Relaxed surfaces of La3Ge6N11 (P4bm)

Miller indices refer to the conventional cell with roughly a = 10.7 Å, c = 5.2 Å. A slab's termination, or an adsorbate's site, needn't be the most stable one. Unless it was free, the lattice is the bulk crystal's, which may come from another functional.

A (111) slab (36 Ge, 18 La and 66 N atoms), relaxed in r2SCAN with the first 44 atoms held:
120
Lattice="11.7123 0 0 2.2336 11.4973 0 0 0 28.0999" pbc="T T F"
La 2.542 2.096 11.846
La 9.515 7.844 11.846
N 11.737 2.919 12.037
N 9.843 5.216 12.037
La 12.527 5.5 12.485
N 4.622 5.717 12.735
N 13.467 9.195 12.735
Ge 6.318 6.458 12.941
Ge 2.806 10.719 12.941
Ge 6.014 0.13 13.218
N 4.221 0.582 13.239
N 8.349 9.782 13.239
N 11.012 0.407 13.598
Ge 11.058 2.235 13.607
Ge 9.042 4.68 13.607
N 7.239 4.983 13.598
N 2.87 3.743 13.904
N 11.194 7.852 13.904
N 9.361 2.89 14.011
La 5.554 3.222 14
La 11.194 10.586 14
Ge 3.528 5.441 14.22
Ge 12.987 8.174 14.22
N 6.272 7.708 14.276
N 4.023 10.436 14.276
N 7.026 0.965 14.437
N 2.287 6.713 14.437
Ge 7.545 8.995 14.698
Ge 5.529 11.44 14.698
N 11.978 2.756 15.135
N 9.729 5.484 15.135
Ge 8.268 1.988 15.223
Ge 2.069 2.955 15.364
Ge 10.268 7.216 15.364
La 4.222 8.308 15.516
N 4.764 5.304 15.589
N 13.088 9.414 15.589
N 6.494 10.181 15.676
N 2.756 1.288 15.813
N 8.763 8.208 15.813
La 0.309 0.254 16.063
La 7.282 6.003 16.063
N 9.503 1.077 16.253
N 7.609 3.375 16.253
N 1.874 5.441 8.013
N 12.671 6.551 8.013
N 6.952 7.244 8.511
La 3.043 7.336 8.499
N 3.697 11.191 8.511
Ge 2.58 1.04 8.845
Ge 8.486 8.083 8.845
N 1.47 2.407 9.144
N 9.616 6.733 9.144
N 8.691 0.239 9.281
N 6.632 2.738 9.281
Ge 8.178 1.914 9.432
Ge 1.596 4.219 9.383
Ge 11.419 6.511 9.383
La 11.178 0.809 9.651
N 9.527 3.026 9.708
La 7.665 5.07 9.651
N 4.982 5.729 9.693
N 13.547 9.547 9.693
N 4.018 0.861 9.905
N 8.584 9.528 9.905
N 11.682 4.803 9.973
Ge 5.825 7.324 9.983
Ge 3.562 10.07 9.983
N 4.79 8.777 10.195
Ge 5.506 1.86 10.434
Ge 9.849 10.799 10.434
Ge 10.525 3.849 10.978
N 2.516 4.548 10.961
N 11.917 7.351 10.961
Ge 4.306 4.815 11.125
Ge 12.521 9.057 11.125
La 6.503 10.189 11.258
N 6.427 0.471 11.378
N 7.045 7.132 11.385
N 3.605 11.304 11.385
N 4.955 3.128 11.617
N 10.988 10.016 11.617
La 10.335 3.692 16.724
N 2.374 3.868 16.962
N 11.222 7.341 16.962
Ge 4.083 4.586 17.154
Ge 12.254 8.882 17.154
N 6.215 7.988 17.545
Ge 6.069 9.832 17.472
N 4.287 10.326 17.545
Ge 8.764 0.408 17.802
Ge 6.812 2.777 17.802
N 4.99 3.086 17.835
N 10.954 10.059 17.835
N 7.033 0.97 18.021
La 3.262 1.385 18.163
N 0.726 1.926 18.242
N 9.002 6.094 18.242
La 8.955 8.687 18.163
N 4.177 5.88 18.449
N 1.829 8.728 18.449
N 11.633 4.763 18.541
Ge 1.363 3.689 18.591
Ge 10.854 6.383 18.591
N 7.094 10.677 18.711
Ge 5.349 7.25 19.025
Ge 3.398 9.617 19.025
N 9.755 0.737 19.325
N 7.323 3.686 19.325
Ge 11.515 0.862 19.361
Ge 7.781 5.39 19.361
Ge 6.123 0.22 19.529
La 2.187 6.631 19.595
N 2.68 3.792 19.821
N 11.206 7.657 19.821
N 4.081 8.192 19.941
La 4.954 4.168 20.144
La 12.009 9.817 20.144
N 6.461 6.295 20.151
N 2.672 10.89 20.151

A (110) slab (24 Ge, 12 La and 44 N atoms), relaxed in r2SCAN with the first 32 atoms held:
80
Lattice="5.1147 0 0 0 14.9008 0 0 0 30.5408" pbc="T T F"
N 0.877 8.513 13.034
N 0.877 13.839 13.034
Ge 2.714 8.414 13.13
Ge 2.714 13.937 13.13
N 3.385 0.759 13.313
Ge 0.239 3.725 13.316
N 3.385 6.691 13.313
N 3.552 3.725 13.799
N 0.877 2.236 14.208
N 0.877 5.214 14.208
La 5.087 11.176 14.223
Ge 2.714 2.141 14.306
Ge 2.714 5.31 14.306
N 3.385 9.408 14.511
N 3.385 12.943 14.511
La 5.031 0 15.27
La 5.031 7.45 15.27
N 3.385 1.957 16.03
N 3.385 5.493 16.03
Ge 2.714 9.591 16.234
Ge 2.714 12.76 16.234
La 5.087 3.725 16.318
N 0.877 9.687 16.333
N 0.877 12.664 16.333
N 3.552 11.176 16.742
N 3.385 8.21 17.228
Ge 0.239 11.176 17.224
N 3.385 14.141 17.228
Ge 2.714 0.964 17.411
Ge 2.714 6.486 17.411
N 0.877 1.062 17.507
N 0.877 6.388 17.507
La 0.084 14.684 8.111
N 3.67 13.139 8.435
N 3.206 9.715 8.613
La 5.073 10.633 8.691
N 0.771 2.096 9.031
N 0.709 5.265 9.164
Ge 2.514 2.18 9.312
N 3.382 3.756 9.26
Ge 2.449 5.366 9.268
N 3.445 0.744 9.675
Ge 0.077 3.683 9.725
N 3.249 6.779 9.846
Ge 2.674 8.578 9.888
Ge 2.839 13.815 9.893
N 0.834 8.655 10.075
N 1.005 13.838 10.088
La 5.093 6.535 11.432
N 0.386 3.497 11.521
Ge 0.269 12.918 11.53
N 3.606 13.47 11.533
N 3.553 8.914 11.552
Ge 0.221 9.451 11.591
La 0.06 1.026 11.701
N 0.534 11.197 11.733
N 0.534 3.746 18.808
La 0.06 8.476 18.84
Ge 0.221 2.001 18.949
N 3.553 1.464 18.989
Ge 0.269 5.468 19.01
N 3.606 6.019 19.008
N 0.386 10.947 19.02
La 5.093 13.986 19.108
N 0.834 1.205 20.465
N 1.005 6.388 20.453
Ge 2.839 6.365 20.648
Ge 2.674 1.128 20.653
N 3.249 14.23 20.695
Ge 0.077 11.134 20.816
N 3.445 8.195 20.866
Ge 2.514 9.631 21.229
N 3.382 11.206 21.281
Ge 2.449 12.816 21.273
N 0.709 12.716 21.377
N 0.771 9.547 21.51
La 5.073 3.183 21.849
N 3.206 2.265 21.928
N 3.67 5.688 22.106
La 0.084 7.234 22.43

A (111) slab (36 Ge, 18 La and 66 N atoms), relaxed in r2SCAN with the first 43 atoms held:
120
Lattice="11.7123 0 0 2.2336 11.4973 0 0 0 28.0394" pbc="T T F"
La 12.527 5.5 11.786
N 4.622 5.717 12.037
N 13.467 9.195 12.037
Ge 6.318 6.458 12.243
Ge 2.806 10.719 12.243
Ge 6.014 0.13 12.519
N 4.221 0.582 12.54
N 8.349 9.782 12.54
N 11.012 0.407 12.899
Ge 11.058 2.235 12.909
Ge 9.042 4.68 12.909
N 7.239 4.983 12.899
N 2.87 3.743 13.205
N 11.194 7.852 13.205
N 9.361 2.89 13.312
La 5.554 3.222 13.302
La 11.194 10.586 13.302
Ge 3.528 5.441 13.522
Ge 12.987 8.174 13.522
N 6.272 7.708 13.577
N 4.023 10.436 13.577
N 7.026 0.965 13.738
N 2.287 6.713 13.738
Ge 7.545 8.995 14
Ge 5.529 11.44 14
N 11.978 2.756 14.437
N 9.729 5.484 14.437
Ge 8.268 1.988 14.524
Ge 2.069 2.955 14.666
Ge 10.268 7.216 14.666
La 4.222 8.308 14.817
N 4.764 5.304 14.89
N 13.088 9.414 14.89
N 6.494 10.181 14.978
N 2.756 1.288 15.115
N 8.763 8.208 15.115
La 0.309 0.254 15.364
La 7.282 6.003 15.364
N 9.503 1.077 15.555
N 7.609 3.375 15.555
La 10.293 3.658 16.003
N 2.388 3.876 16.253
N 11.233 7.354 16.253
N 6.92 7.226 7.822
N 3.673 11.164 7.822
Ge 2.579 0.947 8.208
N 1.482 2.398 8.244
N 9.61 6.746 8.244
Ge 8.394 8.1 8.208
N 8.651 0.212 8.62
N 6.597 2.703 8.62
Ge 8.144 1.886 8.764
La 11.141 0.739 8.925
Ge 1.586 4.02 8.901
La 7.589 5.047 8.925
Ge 11.222 6.539 8.901
N 9.507 3.01 8.957
N 11.678 4.799 9.121
N 5.216 5.521 9.073
N 13.387 9.816 9.073
Ge 5.688 7.278 9.233
Ge 3.49 9.945 9.233
N 3.989 0.827 9.269
N 8.545 9.507 9.269
N 4.758 8.751 9.623
Ge 5.476 1.818 9.765
Ge 9.802 10.778 9.765
Ge 10.47 3.804 10.241
N 2.542 4.612 10.25
N 11.985 7.364 10.25
Ge 4.376 4.766 10.457
Ge 12.486 9.136 10.457
N 6.435 0.477 10.702
N 7.006 7.185 10.676
La 6.398 10.103 10.658
N 3.649 11.256 10.676
N 4.872 3.053 10.958
N 10.899 9.949 10.958
La 2.553 2.021 11.314
N 11.709 2.903 11.275
N 9.822 5.191 11.275
La 9.444 7.869 11.314
Ge 4.069 4.628 16.463
Ge 12.292 8.86 16.463
N 6.146 7.94 16.811
Ge 6.011 9.784 16.76
N 4.227 10.268 16.811
Ge 8.787 0.388 17.109
Ge 6.796 2.803 17.109
N 5.015 3.171 17.104
N 11.042 10.067 17.104
N 7.109 1.033 17.482
N 0.746 1.889 17.49
N 8.97 6.121 17.49
La 3.344 1.397 17.604
La 8.982 8.765 17.604
N 4.045 5.911 17.732
N 1.835 8.592 17.732
Ge 1.335 3.674 17.837
N 11.567 4.708 17.8
Ge 10.834 6.358 17.837
N 7.019 10.614 17.965
Ge 5.27 7.202 18.295
Ge 3.336 9.548 18.295
Ge 11.517 0.88 18.632
N 9.733 1.026 18.632
N 7.602 3.61 18.632
Ge 7.8 5.389 18.632
Ge 5.987 0.108 18.829
La 2.175 6.621 18.973
N 2.592 3.71 19.118
N 11.109 7.586 19.118
N 6.376 6.134 19.335
N 4.095 8.204 19.278
N 2.498 10.838 19.335
La 4.845 3.926 19.545
La 11.75 9.756 19.545
N 5.438 1.643 19.656
N 9.623 10.773 19.656
La 7.914 1.697 20.028

A (201) slab (36 Ge, 18 La and 66 N atoms), relaxed in r2SCAN with the first 40 atoms held:
120
Lattice="10.5365 0 0 0 14.6853 0 0 0 26.2494" pbc="T T F"
N 7.189 6.311 11.49
N 8.615 13.654 11.49
N 4.438 2.283 11.905
N 0.83 9.626 11.905
La 7.162 0.905 11.982
La 8.643 8.248 11.982
Ge 7.464 4.639 12.178
Ge 8.341 11.982 12.178
N 9.706 1.85 12.325
N 6.098 9.193 12.325
Ge 4.016 0.631 12.62
Ge 1.252 7.973 12.62
N 3.347 5.096 12.67
N 1.921 12.438 12.67
Ge 4.436 3.661 13.128
Ge 0.832 11.004 13.128
N 8.943 4.677 13.31
La 5.268 6.85 13.261
N 6.862 12.019 13.31
La 0 14.193 13.261
N 2.332 0.772 13.372
N 6.115 4.325 13.418
N 2.936 8.115 13.372
N 9.689 11.668 13.418
Ge 9.704 3.032 13.739
N 0 7.258 13.681
Ge 6.1 10.374 13.739
N 5.268 14.6 13.681
N 0.847 3.302 14.411
Ge 9.284 6.176 14.365
N 4.421 10.645 14.411
Ge 6.521 13.519 14.365
N 7.601 6.923 14.528
N 8.204 14.266 14.528
La 1.894 5.53 14.62
La 3.375 12.873 14.62
Ge 2.195 2.054 14.689
Ge 3.073 9.396 14.689
N 3.674 3.184 14.76
N 1.594 10.527 14.76
N 7.237 2.793 7.792
N 8.568 10.136 7.792
La 8.429 4.739 8.346
La 7.376 12.081 8.346
N 0.329 5.972 8.394
N 4.939 13.314 8.394
Ge 7.515 1.337 8.691
N 6.375 5.487 8.732
Ge 8.289 8.68 8.691
N 9.43 12.83 8.732
N 3.561 1.591 8.869
N 1.708 8.934 8.869
La 5.186 3.335 9.244
La 0.082 10.678 9.244
Ge 4.527 0.16 9.331
Ge 1.139 4.692 9.267
Ge 0.741 7.503 9.331
Ge 4.129 12.035 9.267
N 8.987 1.05 9.714
N 0.093 3.334 9.678
N 6.817 8.393 9.714
N 5.175 10.677 9.678
N 6.229 0.719 9.789
N 2.825 4.453 9.824
N 9.575 8.062 9.789
N 2.443 11.796 9.824
Ge 6.111 6.688 10.013
Ge 9.694 14.031 10.013
La 2.06 1.861 10.527
La 3.209 9.204 10.527
Ge 9.357 2.585 10.68
Ge 6.448 9.928 10.68
N 4.475 7.001 10.805
N 0.794 14.344 10.805
N 7.683 3.367 10.879
N 8.122 10.709 10.879
Ge 3.08 5.841 11.003
Ge 2.188 13.183 11.003
N 1.549 6.939 11.072
N 3.72 14.282 11.072
N 8.578 2.54 15.158
N 7.226 9.882 15.158
La 7.114 4.543 15.53
La 8.691 11.885 15.53
Ge 8.39 0.84 15.848
N 4.477 5.689 15.803
Ge 7.415 8.183 15.848
N 0.791 13.032 15.803
N 9.857 5.482 16.007
N 5.947 12.825 16.007
N 1.972 1.276 16.393
Ge 3.968 4.023 16.4
N 3.296 8.618 16.393
Ge 1.3 11.366 16.4
La 10.28 3.092 16.913
Ge 4.478 7.184 16.893
La 5.524 10.434 16.913
Ge 0.79 14.526 16.893
N 9.763 0.695 17.022
N 6.041 8.037 17.022
N 6.886 0.846 17.053
N 8.919 8.188 17.053
Ge 9.993 6.792 17.196
Ge 5.812 14.135 17.196
N 2.257 4.219 17.308
N 3.012 11.562 17.308
N 4.884 2.921 17.57
N 0.384 10.264 17.57
Ge 6.627 2.517 17.807
N 7.954 3.611 17.8
Ge 9.178 9.86 17.807
N 7.851 10.954 17.8
Ge 2.251 5.797 18.169
Ge 3.017 13.14 18.169
La 3.034 1.639 18.383
N 0.762 6.83 18.4
La 2.234 8.982 18.383
N 4.506 14.173 18.4
N 3.598 6.88 18.536
N 1.67 14.223 18.536

A (101) slab (36 Ge, 18 La and 66 N atoms), relaxed in r2SCAN with the first 54 atoms held:
120
Lattice="10.5365 0 0 0 11.7123 0 0 0 30.1864" pbc="T T F"
Ge 4.436 8.417 12.038
N 8.204 4.103 12.089
N 3.347 9.922 12.052
La 8.643 1.419 12.387
Ge 9.704 7.627 12.421
N 6.115 8.956 12.521
N 8.943 9.324 12.529
N 0.83 2.752 12.745
Ge 1.252 0.959 12.907
N 6.098 2.209 13.009
Ge 2.195 6.401 13.017
N 0.847 7.673 13.144
La 5.268 11.404 13.164
N 3.674 7.452 13.438
N 8.615 6.707 13.613
N 2.936 0.858 13.665
Ge 8.341 4.904 13.743
N 0 11.659 13.69
La 1.894 9.724 14.04
Ge 9.284 10.418 14.001
Ge 0.832 3.677 14.339
N 1.921 5.183 14.353
N 7.601 11.076 14.39
Ge 6.1 2.888 14.722
La 7.162 8.392 14.687
N 9.689 4.217 14.822
N 6.862 4.585 14.83
N 4.438 9.725 15.046
Ge 4.016 7.932 15.207
Ge 3.073 1.662 15.317
N 9.706 9.182 15.31
N 4.421 2.934 15.445
La 0 6.664 15.465
N 1.594 2.713 15.739
N 7.189 1.968 15.914
Ge 7.464 0.165 16.044
N 5.268 6.92 15.991
N 2.332 7.83 15.966
La 3.375 4.985 16.341
Ge 6.521 5.678 16.301
Ge 4.436 10.65 16.639
N 3.347 0.444 16.654
N 8.204 6.337 16.691
La 8.643 3.653 16.988
Ge 9.704 9.861 17.023
N 6.115 11.19 17.123
N 8.943 11.558 17.131
N 0.83 4.985 17.347
Ge 1.252 3.192 17.508
N 6.098 4.443 17.61
Ge 2.195 8.635 17.618
N 0.847 9.907 17.745
La 5.268 1.925 17.765
N 3.674 9.686 18.039
Ge 9.427 5.406 8.025
N 8.502 6.896 7.987
N 0.352 0.475 8.279
N 8.158 4.178 8.377
N 0.626 5.412 8.423
Ge 2.142 4.442 8.61
N 0.026 8.979 8.553
Ge 0.839 10.545 8.64
N 3.484 5.611 8.754
La 6.398 6.603 9.133
N 2.482 10.062 9.234
Ge 8.405 2.712 9.309
Ge 9.175 8.079 9.274
N 1.986 2.992 9.621
La 1.833 7.673 9.582
Ge 0.858 1.509 9.655
N 7.514 8.57 9.866
Ge 6.148 0.629 10.313
N 9.79 2.224 10.29
N 6.928 2.272 10.271
N 4.459 7.436 10.488
Ge 3.922 5.685 10.585
Ge 3.016 11.048 10.648
N 4.428 0.607 10.651
N 9.966 7.036 10.661
N 1.681 0.609 11.108
N 5.115 4.439 11.087
La 0 4.563 11.071
N 7.309 11.352 11.21
N 2.291 5.518 11.406
Ge 7.448 9.498 11.414
La 3.356 2.724 11.733
Ge 6.502 3.53 11.708
N 10.379 2.323 18.204
N 8.577 8.955 18.152
Ge 8.351 7.17 18.339
N 2.891 3.045 18.35
Ge 9.368 0.894 18.631
La 1.855 0.146 18.778
N 2.031 7.325 18.841
N 7.623 1.543 19.022
Ge 0.903 5.887 18.962
Ge 6.092 5.166 19.306
N 9.772 6.527 19.341
La 7.229 10.541 19.332
N 6.901 6.795 19.449
N 4.342 0.236 19.758
N 9.945 11.406 19.824
Ge 3.984 10.07 19.91
Ge 2.931 3.916 20.009
N 4.43 5.069 20.05
La 10.506 9.193 20.181
Ge 7.254 2.418 20.518
N 1.622 5.12 20.486
N 5.481 9.254 20.483
N 7.255 4.21 20.565
N 2.368 9.684 20.595
La 3.322 7.205 20.781
Ge 4.494 1.421 21.086
Ge 6.531 7.897 21.075
La 8.758 6.062 21.344
N 8.31 8.324 21.298
N 3.427 2.796 21.42
N 6.117 1.867 21.786
N 5.8 6.572 22.109
La 5.309 4.395 22.266
